Relaxed crystal structures

MnPdF6 (P21/c), relaxed in r2SCAN+U:
{"group": "P2_1/n", "cell": {"a": 5.116, "b": 5.434, "c": 7.484, "beta": 89.47}, "sites": [["Pd", "2a", 0, 0, 0], ["Mn", "2d", 0, 0, 0.5], ["F", "4e", 0.1246, 0.9697, 0.2715], ["F", "4e", 0.6586, 0.7884, 0.0601], ["F", "4e", 0.2058, 0.6687, 0.9387]]}
